Relaxed structures from a DFT study of these cases:
- the reaction [C2H3O2]* + Ru(tmm)(CO)3 → [C2H3O2]Ru(tmm)(CO)2* + CO (Ru(tmm)(CO)3 = tricarbonyl(trimethylenemethane)ruthenium) at a full inhibitor layer of acetic acid (bound by AcOH + OH* → C2H3O2* + H2O; 5.4 per nm²), less one molecule per cell, on amorphous Al2O3 with 7.2 OH per nm²
- tricarbonyl(trimethylenemethane)ruthenium adsorbed on a full inhibitor layer of acetic acid (bound by AcOH + OH* → C2H3O2* + H2O; 5.4 per nm²), less one molecule per cell, on amorphous Al2O3 with 7.2 OH per nm²
- the reaction O-H* + Ru(tmm)(CO)3 → O-Ru(CO)3(tmm·H)* (Ru(tmm)(CO)3 = tricarbonyl(trimethylenemethane)ruthenium) at a full inhibitor layer of acetic acid (bound by AcOH + OH* → C2H3O2* + H2O; 5.4 per nm²), less one molecule per cell, on amorphous Al2O3 with 7.2 OH per nm²
- the reaction Ru(tmm)(CO)3 → Ru(tmm)(CO)2* + CO (Ru(tmm)(CO)3 = tricarbonyl(trimethylenemethane)ruthenium) at a full inhibitor layer of acetic acid (bound by AcOH + OH* → C2H3O2* + H2O; 5.4 per nm²), less one molecule per cell, on amorphous Al2O3 with 7.2 OH per nm²
- the reaction O-H* + Ru(tmm)(CO)3 → O-Ru(CO)3(tmm·H)* (Ru(tmm)(CO)3 = tricarbonyl(trimethylenemethane)ruthenium) at a full inhibitor layer of acetic acid (bound by AcOH + OH* → C2H3O2* + H2O; 5.4 per nm²) on amorphous Al2O3 with 7.2 OH per nm²
- the reaction [C2H3O2]* + Ru(tmm)(CO)3 → [C2H3O2]Ru(tmm)(CO)2* + CO (Ru(tmm)(CO)3 = tricarbonyl(trimethylenemethane)ruthenium) at a full inhibitor layer of acetic acid (bound by AcOH + OH* → C2H3O2* + H2O; 5.4 per nm²) on amorphous Al2O3 with 7.2 OH per nm²
- tricarbonyl(trimethylenemethane)ruthenium adsorbed on a full inhibitor layer of acetic acid (bound by AcOH + OH* → C2H3O2* + H2O; 5.4 per nm²) on amorphous Al2O3 with 7.2 OH per nm²
- the reaction Ru(tmm)(CO)3 → Ru(tmm)(CO)2* + CO (Ru(tmm)(CO)3 = tricarbonyl(trimethylenemethane)ruthenium) at a full inhibitor layer of acetic acid (bound by AcOH + OH* → C2H3O2* + H2O; 5.4 per nm²) on amorphous Al2O3 with 7.2 OH per nm²

They can include metastable forms and reference structures, such as a clean host or a free molecule. Learned potentials proposed many of the starting structures, and made any amorphous part.

A slab (Al36C12H26O67), relaxed in r2SCAN+rVV10 with the first 52 atoms held:
141
Lattice="10.3634 0 0 -0.0736 10.699 0 0 0 27.5" pbc="T T F"
H 0.559 4.656 6
H 9.607 0.713 6.199
H 5.632 10.403 6.731
O 0.467 5.129 6.829
O 9.748 10.666 6.761
H 9.216 6.821 7.071
O 5.081 10.394 7.52
H 5.85 3.325 7.611
H 1.074 0.032 7.696
O 8.667 6.339 7.703
O 9.895 2.857 7.856
O 7.309 9.059 7.923
O 7.394 1.112 8.008
O 5.21 2.731 8.013
O 2.407 3.369 8.13
Al 9.449 4.684 8.081
Al 1.776 5.05 8.104
O 2.843 6.349 8.106
Al 8.641 10.293 8.097
O 1.708 0.529 8.281
Al 1.059 2.227 8.485
Al 5.694 1.061 8.626
O 7.882 4.029 8.639
O 9.609 8.793 8.656
Al 8.473 2.212 8.85
Al 5.698 9.097 8.78
Al 8.071 7.672 8.858
O 3.776 9.044 9.201
Al 3.864 3.176 9.336
O 0.419 4.942 9.326
O 9.387 0.712 9.424
Al 3.141 7.388 9.432
O 4.031 1.361 9.509
O 6.329 7.542 9.528
Al 2.936 10.63 9.5
O 5.972 10.427 9.972
Al 6.879 4.149 10.114
O 0.801 2.328 10.245
O 5.134 4.168 10.174
Al 10.305 8.272 10.16
O 1.593 7.613 10.329
O 9.011 7.104 10.36
O 7.605 2.534 10.503
O 2.728 4.054 10.619
Al 0.226 0.58 10.739
O 4.096 6.629 10.674
Al 0.954 4.024 10.781
O 1.936 10.629 10.955
O 7.274 5.504 11.122
Al 5.875 6.843 11.183
O 9.971 9.604 11.252
Al 4.009 4.947 11.604
Al 5.892 10.151 11.624
Al 8.891 5.903 11.668
O 10.038 4.525 11.905
Al 8.074 1.896 12.085
Al 2.005 7.331 12.117
O 6.403 8.5 12.12
O 9.739 1.285 12.236
O 6.906 0.643 12.523
O 2.441 5.675 12.549
O 5.286 5.942 12.627
O 4.46 10.622 12.575
Al 2.576 10.476 12.684
O 0.341 7.507 12.759
O 4.427 3.641 12.896
Al 10.075 9.151 12.931
O 2.898 8.613 13.039
O 7.71 3.249 13.156
O 2.355 1.484 13.319
O 8.592 5.931 13.411
O 0.889 10.261 13.545
Al 0.453 1.278 13.717
Al 6.061 3.557 13.705
Al 9.48 4.312 13.781
Al 6.942 8.616 13.847
Al 5.652 0.483 13.925
O 8.715 8.586 13.933
Al 3.556 2.527 14.073
O 0.16 2.926 14.235
Al 2.136 5.385 14.27
Al 5.099 6.176 14.335
Al 9.687 6.959 14.425
O 5.332 2.085 14.487
O 0.438 5.539 14.598
O 5.492 7.884 14.587
Al 3.672 8.358 14.669
O 3.422 6.51 14.829
O 6.802 10.174 14.754
O 6.114 4.869 14.943
O 2.73 3.848 14.954
O 4.142 10.254 15.07
O 9.558 0.921 15.265
O 0.449 8.069 15.446
O 8.706 4.011 15.504
H 2.099 3.546 15.668
Al 8.146 10.637 15.81
O 3.297 1.399 15.898
Al 9.78 2.642 15.908
O 8.429 6.684 15.864
Al 7.52 5.156 16.017
C 3.789 0.291 16.094
O 2.494 8.593 16.052
H 8.226 7.51 16.346
C 1.389 7.995 16.267
O 0.97 3.032 16.744
O 8.352 9.18 16.85
O 7.3 0.971 16.991
O 5.706 6.584 17.169
C 1.258 7.211 17.53
H 4.33 9.474 17.499
C 3.983 10.502 17.479
O 8.886 2.419 17.57
H 2.095 6.512 17.603
H 0.32 6.663 17.552
O 6.949 4.833 17.694
C 7.826 1.805 17.811
H 4.836 0.458 17.878
C 1.585 3.03 17.916
C 5.973 5.671 17.955
C 8.719 9.274 18.12
H 3.093 10.625 18.093
O 2.45 3.849 18.168
H 0.877 1.044 18.403
H 1.323 7.893 18.382
H 8.597 7.16 18.52
O 9.309 10.243 18.562
C 1.176 1.967 18.896
H 6.091 2.357 18.884
H 4.389 4.736 18.978
H 7.209 8.097 19.026
C 8.301 8.107 18.971
C 7.11 2.029 19.099
C 5.202 5.432 19.212
H 0.297 2.316 19.443
H 7.057 1.082 19.637
H 1.982 1.8 19.607
H 4.753 6.36 19.558
H 7.616 2.781 19.694
H 5.83 4.989 19.983
H 8.724 8.199 19.967

A slab (Al36C19H32O70Ru), relaxed in r2SCAN+rVV10 with the first 52 atoms held:
158
Lattice="10.3634 0 0 -0.0736 10.699 0 0 0 32.5" pbc="T T F"
H 0.559 4.656 6
H 9.607 0.713 6.199
H 5.632 10.403 6.731
O 0.467 5.129 6.829
O 9.748 10.666 6.761
H 9.216 6.821 7.071
O 5.081 10.394 7.52
H 5.85 3.325 7.611
H 1.074 0.032 7.696
O 8.667 6.339 7.703
O 9.895 2.857 7.856
O 7.309 9.059 7.923
O 7.394 1.112 8.008
O 5.21 2.731 8.013
O 2.407 3.369 8.13
Al 9.449 4.684 8.081
Al 1.776 5.05 8.104
O 2.843 6.349 8.106
Al 8.641 10.293 8.097
O 1.708 0.529 8.281
Al 1.059 2.227 8.485
Al 5.694 1.061 8.626
O 7.882 4.029 8.639
O 9.609 8.793 8.656
Al 8.473 2.212 8.85
Al 5.698 9.097 8.78
Al 8.071 7.672 8.858
O 3.776 9.044 9.201
Al 3.864 3.176 9.336
O 0.419 4.942 9.326
O 9.387 0.712 9.424
Al 3.141 7.388 9.432
O 4.031 1.361 9.509
O 6.329 7.542 9.528
Al 2.936 10.63 9.5
O 5.972 10.427 9.972
Al 6.879 4.149 10.114
O 0.801 2.328 10.245
O 5.134 4.168 10.174
Al 10.305 8.272 10.16
O 1.593 7.613 10.329
O 9.011 7.104 10.36
O 7.605 2.534 10.503
O 2.728 4.054 10.619
Al 0.226 0.58 10.739
O 4.096 6.629 10.674
Al 0.954 4.024 10.781
O 1.936 10.629 10.955
O 7.274 5.504 11.122
Al 5.875 6.843 11.183
O 9.971 9.604 11.252
Al 4.009 4.947 11.604
Al 5.891 10.145 11.621
Al 8.892 5.907 11.671
O 10.038 4.526 11.907
Al 8.071 1.891 12.083
Al 1.998 7.321 12.114
O 6.398 8.496 12.121
O 9.738 1.287 12.236
O 6.903 0.638 12.521
O 2.439 5.667 12.556
O 5.286 5.937 12.626
O 4.454 10.622 12.557
O 0.332 7.497 12.747
Al 2.574 10.469 12.689
O 4.423 3.647 12.905
Al 10.072 9.144 12.929
O 2.894 8.602 13.03
O 7.705 3.244 13.153
O 2.359 1.473 13.351
O 8.588 5.929 13.413
O 0.884 10.256 13.542
Al 0.441 1.27 13.726
Al 6.063 3.553 13.713
Al 9.478 4.313 13.779
Al 5.642 0.473 13.916
Al 6.938 8.608 13.851
O 8.71 8.583 13.927
Al 3.564 2.527 14.066
O 0.161 2.926 14.241
Al 2.131 5.377 14.28
Al 5.099 6.167 14.334
Al 9.681 6.957 14.432
O 5.325 2.076 14.481
O 0.434 5.534 14.599
O 5.49 7.872 14.589
Al 3.667 8.345 14.658
O 3.423 6.493 14.837
O 6.789 10.168 14.752
O 2.727 3.83 14.981
O 6.107 4.862 14.957
O 4.129 10.239 15.025
O 9.534 0.922 15.244
O 0.448 8.069 15.429
O 8.686 4.011 15.492
H 2.087 3.496 15.659
Al 8.128 10.641 15.809
Al 9.743 2.639 15.895
O 8.427 6.691 15.863
O 3.364 1.349 15.993
Al 7.517 5.164 16.029
O 2.493 8.598 16.032
C 3.862 0.234 16.113
C 1.368 8.05 16.276
H 8.235 7.509 16.363
O 0.922 2.978 16.775
O 8.331 9.19 16.853
O 7.278 0.993 16.971
O 5.776 6.596 17.198
H 4.711 9.427 17.345
C 4.147 10.352 17.444
O 8.874 2.415 17.574
H 0.331 6.738 17.611
C 1.186 7.41 17.607
O 7.012 4.847 17.728
C 7.801 1.814 17.807
H 2.091 6.863 17.873
H 4.818 0.394 17.977
C 6.085 5.727 18.02
H 3.243 10.16 18.022
C 1.196 3.08 18.055
C 8.727 9.341 18.112
H 2.509 1.486 18.258
H 1.049 8.191 18.36
H 0.83 1.048 18.538
O 9.35 10.321 18.479
O 1.181 4.189 18.595
H 8.596 7.262 18.645
C 1.584 1.813 18.732
H 6.033 2.263 18.878
C 8.304 8.239 19.035
C 7.077 2.03 19.09
H 7.213 8.243 19.104
H 4.674 4.814 19.297
C 5.436 5.597 19.359
H 4.942 6.524 19.64
H 7.102 1.099 19.661
H 7.523 2.834 19.665
H 1.727 1.948 19.797
H 8.918 4.872 19.848
H 8.738 8.391 20.019
H 6.157 5.288 20.116
H 9.699 2.585 20.471
C 2.011 6.389 20.637
Ru 1.249 4.68 20.743
C 9.427 5.247 20.731
O 2.462 7.453 20.706
C 4.375 10.319 20.894
H 9.227 6.273 21.011
O 3.324 10.653 21.117
C 2.848 3.841 21.239
C 10.197 3.025 21.329
O 3.811 3.318 21.607
C 9.834 4.335 21.748
H 0.232 2.331 22.059
C 0.385 4.91 22.71
H 0.227 5.937 23.017
H 0.804 4.261 23.47

A slab (Al36C18H32O69Ru), relaxed in r2SCAN+rVV10 with the first 52 atoms held:
156
Lattice="10.3634 0 0 -0.0736 10.699 0 0 0 32.5" pbc="T T F"
H 0.559 4.656 6
H 9.607 0.713 6.199
H 5.632 10.403 6.731
O 0.467 5.129 6.829
O 9.748 10.666 6.761
H 9.216 6.821 7.071
O 5.081 10.394 7.52
H 5.85 3.325 7.611
H 1.074 0.032 7.696
O 8.667 6.339 7.703
O 9.895 2.857 7.856
O 7.309 9.059 7.923
O 7.394 1.112 8.008
O 5.21 2.731 8.013
O 2.407 3.369 8.13
Al 9.449 4.684 8.081
Al 1.776 5.05 8.104
O 2.843 6.349 8.106
Al 8.641 10.293 8.097
O 1.708 0.529 8.281
Al 1.059 2.227 8.485
Al 5.694 1.061 8.626
O 7.882 4.029 8.639
O 9.609 8.793 8.656
Al 8.473 2.212 8.85
Al 5.698 9.097 8.78
Al 8.071 7.672 8.858
O 3.776 9.044 9.201
Al 3.864 3.176 9.336
O 0.419 4.942 9.326
O 9.387 0.712 9.424
Al 3.141 7.388 9.432
O 4.031 1.361 9.509
O 6.329 7.542 9.528
Al 2.936 10.63 9.5
O 5.972 10.427 9.972
Al 6.879 4.149 10.114
O 0.801 2.328 10.245
O 5.134 4.168 10.174
Al 10.305 8.272 10.16
O 1.593 7.613 10.329
O 9.011 7.104 10.36
O 7.605 2.534 10.503
O 2.728 4.054 10.619
Al 0.226 0.58 10.739
O 4.096 6.629 10.674
Al 0.954 4.024 10.781
O 1.936 10.629 10.955
O 7.274 5.504 11.122
Al 5.875 6.843 11.183
O 9.971 9.604 11.252
Al 4.009 4.947 11.604
Al 5.892 10.147 11.622
Al 8.892 5.906 11.669
O 10.039 4.526 11.907
Al 8.073 1.893 12.084
Al 2.001 7.324 12.114
O 6.398 8.496 12.12
O 9.74 1.29 12.236
O 6.906 0.639 12.521
O 2.439 5.669 12.555
O 5.287 5.937 12.626
O 4.457 10.627 12.56
Al 2.575 10.473 12.687
O 0.34 7.501 12.754
O 4.42 3.648 12.91
Al 10.074 9.145 12.93
O 2.9 8.607 13.023
O 7.705 3.249 13.151
O 2.359 1.478 13.35
O 8.589 5.93 13.412
O 0.886 10.259 13.541
Al 0.441 1.273 13.727
Al 6.063 3.558 13.711
Al 9.478 4.315 13.78
Al 6.94 8.608 13.848
Al 5.647 0.476 13.918
O 8.711 8.582 13.923
Al 3.565 2.524 14.076
O 0.162 2.929 14.245
Al 2.131 5.379 14.278
Al 5.097 6.169 14.333
Al 9.677 6.959 14.434
O 5.332 2.08 14.482
O 0.434 5.537 14.602
O 5.49 7.874 14.586
Al 3.673 8.353 14.65
O 3.421 6.498 14.835
O 6.794 10.166 14.75
O 2.726 3.833 14.985
O 6.104 4.865 14.957
O 4.141 10.248 15.031
O 9.532 0.926 15.24
O 0.427 8.072 15.45
O 8.683 4.012 15.491
H 2.085 3.495 15.659
Al 8.134 10.636 15.808
Al 9.739 2.64 15.897
O 8.413 6.691 15.858
O 3.361 1.363 15.975
Al 7.513 5.162 16.03
O 2.481 8.623 15.996
C 3.85 0.245 16.108
C 1.382 8.034 16.257
H 8.229 7.508 16.366
O 0.912 2.976 16.788
O 8.347 9.183 16.848
O 7.278 0.978 16.973
O 5.736 6.602 17.218
H 4.604 9.406 17.367
C 4.1 10.366 17.449
O 8.859 2.417 17.573
H 0.475 6.59 17.554
C 1.267 7.335 17.564
O 6.981 4.846 17.718
C 7.792 1.806 17.805
H 2.22 6.871 17.819
H 4.826 0.379 17.957
C 6.04 5.711 18.016
H 3.192 10.255 18.04
C 1.157 3.114 18.069
C 8.839 9.333 18.071
H 1.059 8.081 18.337
H 2.71 1.764 18.385
O 9.46 10.329 18.398
H 1.109 1.03 18.46
O 1.001 4.212 18.611
H 8.797 7.241 18.576
C 1.692 1.905 18.754
H 6.011 2.21 18.874
C 8.528 8.206 19.011
C 7.063 2.016 19.087
H 7.449 8.186 19.187
H 4.687 4.676 19.268
C 5.369 5.528 19.34
H 4.791 6.409 19.608
H 7.121 1.093 19.67
H 7.483 2.839 19.654
H 1.698 2.021 19.832
H 8.697 4.736 19.799
H 9.056 8.347 19.95
H 6.097 5.286 20.115
H 9.628 2.494 20.446
C 9.151 5.136 20.7
C 1.636 6.488 20.67
Ru 1.006 4.726 20.756
O 2 7.583 20.756
H 8.87 6.143 20.982
C 10.069 2.971 21.315
C 2.657 4.022 21.295
O 3.651 3.594 21.699
C 9.601 4.252 21.724
H 0.135 2.31 22.058
C 0.085 4.889 22.707
H 10.211 5.901 23.012
H 0.537 4.27 23.473

A slab (Al36C17H30O69Ru), relaxed in r2SCAN+rVV10 with the first 52 atoms held:
153
Lattice="10.3634 0 0 -0.0736 10.699 0 0 0 30" pbc="T T F"
H 0.559 4.656 6
H 9.607 0.713 6.199
H 5.632 10.403 6.731
O 0.467 5.129 6.829
O 9.748 10.666 6.761
H 9.216 6.821 7.071
O 5.081 10.394 7.52
H 5.85 3.325 7.611
H 1.074 0.032 7.696
O 8.667 6.339 7.703
O 9.895 2.857 7.856
O 7.309 9.059 7.923
O 7.394 1.112 8.008
O 5.21 2.731 8.013
O 2.407 3.369 8.13
Al 9.449 4.684 8.081
Al 1.776 5.05 8.104
O 2.843 6.349 8.106
Al 8.641 10.293 8.097
O 1.708 0.529 8.281
Al 1.059 2.227 8.485
Al 5.694 1.061 8.626
O 7.882 4.029 8.639
O 9.609 8.793 8.656
Al 8.473 2.212 8.85
Al 5.698 9.097 8.78
Al 8.071 7.672 8.858
O 3.776 9.044 9.201
Al 3.864 3.176 9.336
O 0.419 4.942 9.326
O 9.387 0.712 9.424
Al 3.141 7.388 9.432
O 4.031 1.361 9.509
O 6.329 7.542 9.528
Al 2.936 10.63 9.5
O 5.972 10.427 9.972
Al 6.879 4.149 10.114
O 0.801 2.328 10.245
O 5.134 4.168 10.174
Al 10.305 8.272 10.16
O 1.593 7.613 10.329
O 9.011 7.104 10.36
O 7.605 2.534 10.503
O 2.728 4.054 10.619
Al 0.226 0.58 10.739
O 4.096 6.629 10.674
Al 0.954 4.024 10.781
O 1.936 10.629 10.955
O 7.274 5.504 11.122
Al 5.875 6.843 11.183
O 9.971 9.604 11.252
Al 4.009 4.947 11.604
Al 5.878 10.175 11.642
Al 8.897 5.903 11.675
O 10.039 4.503 11.926
Al 8.055 1.853 12.101
Al 1.975 7.308 12.099
O 6.36 8.495 12.133
O 9.744 1.278 12.271
O 2.433 5.665 12.536
O 4.41 10.595 12.547
O 6.846 0.658 12.579
O 5.272 5.947 12.622
O 0.286 7.463 12.71
Al 2.557 10.406 12.68
O 4.533 3.622 12.798
Al 10.047 9.125 12.92
O 2.864 8.54 13.048
O 2.335 1.44 13.234
O 7.717 3.197 13.21
O 8.562 5.889 13.417
O 0.88 10.199 13.554
Al 0.444 1.191 13.808
Al 3.522 2.567 13.776
Al 6.068 3.456 13.771
Al 9.467 4.279 13.79
Al 6.901 8.565 13.855
O 8.68 8.572 13.91
Al 5.448 0.363 14.053
O 0.215 2.891 14.328
Al 2.11 5.397 14.252
Al 5.089 6.123 14.316
Al 9.645 6.945 14.407
O 5.129 2.033 14.519
H 1.532 3.327 14.638
O 0.409 5.517 14.583
O 2.514 3.723 14.685
O 5.488 7.801 14.659
Al 3.632 8.33 14.705
O 6.713 10.099 14.767
O 3.423 6.423 14.862
O 6.094 4.819 14.983
O 4.034 10.125 15.014
O 9.382 0.913 15.178
O 0.455 8.045 15.359
O 8.713 3.981 15.506
H 3.339 10.625 15.495
O 8.332 6.717 15.803
Al 8.064 10.563 15.797
O 1.948 1.066 15.872
Al 9.66 2.54 15.967
Al 7.544 5.131 16.028
O 2.473 8.439 16.148
C 1.315 7.926 16.268
H 8.275 7.473 16.42
C 1.851 1.911 16.785
O 8.411 9.18 16.906
O 7.156 0.826 16.999
O 0.792 2.609 16.988
H 3.379 3.219 17.41
O 8.624 2.406 17.533
H 1.651 6.255 17.486
H -0.024 6.799 17.511
C 1.005 7.138 17.49
H 3.818 1.501 17.552
C 3.014 2.224 17.68
O 6.842 5.076 17.658
C 7.585 1.754 17.766
C 9.024 9.502 18.047
H 3.023 9.677 18.146
O 9.753 10.472 18.133
O 4.053 6.143 18.348
H 1.261 7.713 18.38
O 8.853 5.399 18.566
H 2.691 2.262 18.72
H 6.019 2.82 18.662
C 7.642 5.297 18.684
H 5.39 9.534 18.79
C 6.771 2.088 18.969
H 8.994 7.582 19.017
C 3.856 6.902 19.179
C 8.697 8.614 19.208
C 2.772 9.843 19.187
H 6.254 1.209 19.344
H 7.615 8.609 19.354
H 1.747 10.138 19.384
H 7.399 2.54 19.733
C 5.091 9.669 19.824
C 6.941 5.475 20.002
H 6.563 6.5 20.044
H 6.08 4.815 20.094
H 9.191 8.974 20.106
C 3.801 10.233 20.095
Ru 3.552 8.217 20.539
H 5.889 9.838 20.538
H 7.637 5.333 20.824
C 1.844 7.577 21.119
O 0.804 7.237 21.45
C 3.431 10.254 21.476
H 2.425 10.557 21.738
C 4.584 7.377 21.912
H 4.195 10.435 22.22
O 5.213 6.905 22.743

A slab (Al36C17H30O69Ru), relaxed in r2SCAN+rVV10 with the first 52 atoms held:
153
Lattice="10.3634 0 0 -0.0736 10.699 0 0 0 30" pbc="T T F"
H 0.559 4.656 6
H 9.607 0.713 6.199
H 5.632 10.403 6.731
O 0.467 5.129 6.829
O 9.748 10.666 6.761
H 9.216 6.821 7.071
O 5.081 10.394 7.52
H 5.85 3.325 7.611
H 1.074 0.032 7.696
O 8.667 6.339 7.703
O 9.895 2.857 7.856
O 7.309 9.059 7.923
O 7.394 1.112 8.008
O 5.21 2.731 8.013
O 2.407 3.369 8.13
Al 9.449 4.684 8.081
Al 1.776 5.05 8.104
O 2.843 6.349 8.106
Al 8.641 10.293 8.097
O 1.708 0.529 8.281
Al 1.059 2.227 8.485
Al 5.694 1.061 8.626
O 7.882 4.029 8.639
O 9.609 8.793 8.656
Al 8.473 2.212 8.85
Al 5.698 9.097 8.78
Al 8.071 7.672 8.858
O 3.776 9.044 9.201
Al 3.864 3.176 9.336
O 0.419 4.942 9.326
O 9.387 0.712 9.424
Al 3.141 7.388 9.432
O 4.031 1.361 9.509
O 6.329 7.542 9.528
Al 2.936 10.63 9.5
O 5.972 10.427 9.972
Al 6.879 4.149 10.114
O 0.801 2.328 10.245
O 5.134 4.168 10.174
Al 10.305 8.272 10.16
O 1.593 7.613 10.329
O 9.011 7.104 10.36
O 7.605 2.534 10.503
O 2.728 4.054 10.619
Al 0.226 0.58 10.739
O 4.096 6.629 10.674
Al 0.954 4.024 10.781
O 1.936 10.629 10.955
O 7.274 5.504 11.122
Al 5.875 6.843 11.183
O 9.971 9.604 11.252
Al 4.009 4.947 11.604
Al 5.878 10.174 11.642
Al 8.897 5.904 11.677
O 10.038 4.502 11.925
Al 8.055 1.851 12.099
Al 1.973 7.308 12.1
O 6.362 8.498 12.136
O 9.743 1.276 12.271
O 2.432 5.666 12.536
O 4.41 10.594 12.546
O 6.847 0.656 12.579
O 5.27 5.948 12.622
O 0.282 7.458 12.707
Al 2.557 10.403 12.68
O 4.536 3.618 12.789
Al 10.045 9.121 12.92
O 2.861 8.539 13.05
O 2.334 1.436 13.232
O 7.719 3.195 13.21
O 8.56 5.884 13.419
O 0.879 10.195 13.554
Al 0.445 1.187 13.803
Al 3.524 2.565 13.768
Al 6.068 3.456 13.767
Al 9.465 4.275 13.787
Al 6.9 8.574 13.861
O 8.678 8.567 13.914
Al 5.448 0.365 14.052
O 0.222 2.889 14.319
Al 2.11 5.4 14.253
Al 5.092 6.128 14.316
Al 9.639 6.939 14.412
O 5.128 2.033 14.515
H 1.537 3.328 14.624
O 0.408 5.513 14.585
O 2.518 3.725 14.673
O 5.488 7.806 14.66
Al 3.627 8.33 14.71
O 6.717 10.112 14.776
O 3.424 6.426 14.862
O 6.094 4.818 14.976
O 4.035 10.124 15.014
O 9.405 0.91 15.193
O 0.453 8.039 15.355
O 8.719 3.969 15.506
H 3.344 10.629 15.495
O 8.327 6.698 15.814
Al 8.068 10.578 15.807
O 1.986 1.071 15.878
Al 9.693 2.546 15.965
Al 7.541 5.109 16.029
O 2.465 8.441 16.153
C 1.302 7.943 16.276
H 8.255 7.461 16.421
C 1.901 1.941 16.77
O 8.389 9.175 16.9
O 7.207 0.857 17.035
O 0.84 2.637 16.968
H 3.397 3.293 17.394
H 3.899 1.589 17.482
H -0.047 6.821 17.514
C 0.967 7.206 17.525
C 3.073 2.279 17.644
O 8.717 2.401 17.559
O 6.832 4.989 17.649
H 1.655 6.362 17.614
C 7.713 1.718 17.837
C 8.921 9.468 18.088
O 4.163 6.415 18.19
H 2.933 9.853 18.151
O 9.663 10.421 18.242
H 1.141 7.851 18.387
O 8.801 5.387 18.619
H 2.769 2.277 18.691
C 7.594 5.227 18.699
H 5.304 9.796 18.833
H 5.991 1.992 19.061
C 3.897 7.1 19.067
H 8.886 7.556 19.061
C 7.07 1.881 19.171
H 7.408 8.489 19.218
C 8.497 8.566 19.206
C 2.663 9.963 19.194
H 1.623 10.203 19.389
H 7.248 0.964 19.736
H 7.504 2.719 19.705
C 4.978 9.868 19.865
H 5.964 4.71 20.016
C 6.847 5.346 19.998
H 6.504 6.38 20.088
C 3.66 10.361 20.136
H 8.859 8.954 20.155
Ru 3.499 8.318 20.487
H 5.754 10.034 20.603
H 7.505 5.139 20.839
C 1.816 7.575 21.015
O 0.786 7.188 21.329
C 3.264 10.302 21.508
C 4.548 7.467 21.839
H 2.239 10.546 21.761
H 4.004 10.486 22.277
O 5.191 6.992 22.659

A slab (Al36C17H30O69Ru), relaxed in r2SCAN+rVV10 with the first 52 atoms held:
153
Lattice="10.3634 0 0 -0.0736 10.699 0 0 0 30" pbc="T T F"
H 0.559 4.656 6
H 9.607 0.713 6.199
H 5.632 10.403 6.731
O 0.467 5.129 6.829
O 9.748 10.666 6.761
H 9.216 6.821 7.071
O 5.081 10.394 7.52
H 5.85 3.325 7.611
H 1.074 0.032 7.696
O 8.667 6.339 7.703
O 9.895 2.857 7.856
O 7.309 9.059 7.923
O 7.394 1.112 8.008
O 5.21 2.731 8.013
O 2.407 3.369 8.13
Al 9.449 4.684 8.081
Al 1.776 5.05 8.104
O 2.843 6.349 8.106
Al 8.641 10.293 8.097
O 1.708 0.529 8.281
Al 1.059 2.227 8.485
Al 5.694 1.061 8.626
O 7.882 4.029 8.639
O 9.609 8.793 8.656
Al 8.473 2.212 8.85
Al 5.698 9.097 8.78
Al 8.071 7.672 8.858
O 3.776 9.044 9.201
Al 3.864 3.176 9.336
O 0.419 4.942 9.326
O 9.387 0.712 9.424
Al 3.141 7.388 9.432
O 4.031 1.361 9.509
O 6.329 7.542 9.528
Al 2.936 10.63 9.5
O 5.972 10.427 9.972
Al 6.879 4.149 10.114
O 0.801 2.328 10.245
O 5.134 4.168 10.174
Al 10.305 8.272 10.16
O 1.593 7.613 10.329
O 9.011 7.104 10.36
O 7.605 2.534 10.503
O 2.728 4.054 10.619
Al 0.226 0.58 10.739
O 4.096 6.629 10.674
Al 0.954 4.024 10.781
O 1.936 10.629 10.955
O 7.274 5.504 11.122
Al 5.875 6.843 11.183
O 9.971 9.604 11.252
Al 4.009 4.947 11.604
Al 5.876 10.18 11.636
Al 8.897 5.903 11.681
O 10.039 4.5 11.928
Al 8.06 1.853 12.095
Al 1.977 7.309 12.098
O 6.38 8.508 12.113
O 9.745 1.272 12.276
O 2.433 5.666 12.533
O 4.407 10.601 12.533
O 6.841 0.669 12.567
O 5.268 5.947 12.63
O 0.291 7.458 12.724
Al 2.556 10.4 12.68
O 4.534 3.604 12.764
Al 10.041 9.115 12.923
O 2.865 8.544 13.038
O 2.326 1.432 13.235
O 7.73 3.194 13.21
O 8.567 5.882 13.428
O 0.875 10.188 13.562
Al 6.066 3.452 13.739
Al 0.448 1.181 13.808
Al 3.522 2.564 13.752
Al 9.461 4.269 13.795
Al 6.903 8.597 13.836
O 8.679 8.551 13.93
Al 5.443 0.376 14.038
Al 2.119 5.405 14.25
O 0.213 2.881 14.328
Al 5.105 6.143 14.338
Al 9.652 6.927 14.432
O 5.124 2.04 14.505
H 1.541 3.331 14.622
O 0.418 5.503 14.593
O 5.484 7.838 14.599
O 2.52 3.724 14.662
Al 3.65 8.342 14.69
O 6.718 10.133 14.751
O 6.092 4.796 14.948
O 3.426 6.437 14.86
O 4.034 10.142 14.989
O 9.412 0.895 15.223
O 0.449 8.023 15.416
O 8.714 3.967 15.528
H 3.36 10.631 15.506
Al 8.039 10.592 15.813
O 1.976 1.077 15.89
O 8.405 6.642 15.877
Al 9.69 2.541 15.974
Al 7.509 5.107 16.017
O 2.484 8.485 16.123
H 8.188 7.472 16.35
C 1.344 7.956 16.292
C 1.905 1.961 16.766
O 8.296 9.135 16.847
O 7.186 0.889 17.02
O 0.847 2.66 16.973
H 3.49 3.266 17.221
O 5.643 6.515 17.185
H 3.877 1.558 17.518
H 0.277 6.535 17.477
C 3.101 2.317 17.602
O 8.744 2.37 17.586
C 1.093 7.246 17.582
O 6.953 4.807 17.703
C 7.703 1.73 17.837
H 2.005 6.745 17.905
C 5.984 5.643 17.985
C 8.702 9.253 18.104
H 0.83 7.983 18.346
H 3.514 8.928 18.303
O 9.319 10.223 18.505
H 2.81 2.464 18.642
H 8.578 7.148 18.553
C 8.3 8.107 18.993
H 5.959 1.776 19.061
H 7.211 8.105 19.084
H 5.136 9.335 19.055
C 4.055 9.397 19.116
C 7.035 1.915 19.154
H 1.439 10.036 19.178
C 5.339 5.469 19.326
H 4.902 4.47 19.391
H 4.571 6.223 19.477
H 7.279 2.888 19.569
H 7.425 1.136 19.816
C 3.473 10.511 19.796
H 8.753 8.213 19.975
C 2.054 10.461 19.961
H 6.093 5.54 20.112
H 1.645 0.522 20.564
O 1.545 6.473 20.678
C 2.188 7.408 20.842
H 5.35 0.231 20.933
C 4.269 0.275 20.941
Ru 3.232 8.974 21.178
H 3.828 1.047 21.561
C 4.785 8.073 21.828
O 5.752 7.564 22.172
C 2.422 9.359 22.867
O 1.945 9.633 23.869
